Relaxed surfaces of W3MoS8 (P-6m2)

Miller indices refer to the conventional cell with roughly a = 3.2 Å, c = 28.1 Å. A slab's termination, or an adsorbate's site, needn't be the most stable one. Unless it was free, the lattice is the bulk crystal's, which may come from another functional.

A (0001) slab (2 Mo, 16 S and 6 W atoms), relaxed in r2SCAN+rVV10 with the first 12 atoms held:
24
Lattice="3.1708 0 0 -1.5854 2.746 0 0 0 61.5281" pbc="T T F"
S 0 1.831 19.853
Mo 0 0 21.409
S 0 1.831 22.966
S 0 0 26.079
W 0 1.831 27.642
S 0 0 29.204
S 0 1.831 32.324
W 0 0 33.887
S 0 1.831 35.449
S 0 0 38.569
W 0 1.831 40.132
S 0 0 41.694
S 0 1.831 7.37
W 0 0 8.932
S 0 1.831 10.495
S 0 0 13.615
W 0 1.831 15.177
S 0 0 16.74
S 0 1.831 44.807
Mo 0 0 46.364
S 0 1.831 47.92
S 0 0 51.033
W 0 1.831 52.596
S 0 0 54.158
